SiGeSb2Se6 (R3)

SiGeSb2Se6 was derived from SiSbSe3 (R-3; itself a constructed crystal) by replacing 50% of the Si by Ge in an ordered pattern.

Method
r2SCAN+D3(BJ): meta-GGA DFT (VASP), gave the structure
HSE06+D3(BJ): hybrid DFT (VASP), relaxed for itself
rev-vdW-DF2: plane-wave DFT (VASP), relaxed for itself

Computing times, on virtual CPUs of a shared Intel Xeon server
Method | k-points | One run
r2SCAN+D3(BJ) (VASP) | 4×4×4 | not given
rev-vdW-DF2 (VASP) | 4×4×4 | not given
r2SCAN (GPAW) | 4×4×4 | 8.7 min on 4 CPUs
TASK (GPAW) | 4×4×4 | 4.9 min on 2 CPUs
HSE12 (VASP) | 3×3×3 | not given
HSE06+D3(BJ) (VASP) | 3×3×3 | not given
One run is the wall time to compute the 10-atom cell from scratch, at fixed geometry with those k-points, plus any analysis of its bands, orbitals and charges, which differs between methods. Semilocal runs correct the energies, forces and stresses of HSE06+D3(BJ) (VASP) for a coarse k-mesh, and a single run's time leaves them out.

Spin-orbit coupling is left out of the properties listed below, though the crystal holds Sb. HSE06+D3(BJ) (VASP): In tests on layered crystals, this functional made a layer's own lattice about 1% too small, and put the layers about 3% too close. The HSE06+D3(BJ) k-mesh is coarse, which can put its gap about 0.05 eV off.

Properties
Property | r2SCAN+D3(BJ) | HSE06+D3(BJ) | rev-vdW-DF2
Band gap (eV) | 0.58 | 0.64 | 0.21
Formation energy (eV/atom) | −0.331 | −0.317 | −0.291
Volume per atom (Å³) | 26.54 | 24.94 | 26.63
Bulk modulus (GPa) | 29 | n/a | 28
Harmonic-mean electron mass (m_e) | 0.159 | 0.141 | n/a
Harmonic-mean hole mass (m_e) | 0.57 | 0.33 | n/a

In r2SCAN+D3(BJ) the valence edge is mainly Se p. TASK in the program GPAW disagrees on the band gap, giving 1.09 eV. The hybrid HSE12 in the program VASP disagrees on the band gap, giving 0.98 eV.

Stability
At 0 K, rev-vdW-DF2 finds no imaginary vibration at the zone centre.

Structure
The crystal is trigonal (R3). Its primitive cell in fractional coordinates:
a, b, c = 7.805, 7.805, 7.805 Å; α, β, γ = 51.07°, 51.07°, 51.07°
Ge 0.5543 0.5543 0.5543
Si 0.4397 0.4397 0.4397
Se 0.7348 0.0836 0.4103
Se 0.2554 0.9277 0.5911
Se 0.0836 0.4103 0.7348
Se 0.9277 0.5911 0.2554
Se 0.4103 0.7348 0.0836
Se 0.5911 0.2554 0.9277
Sb 0.835 0.835 0.835
Sb 0.1681 0.1681 0.1681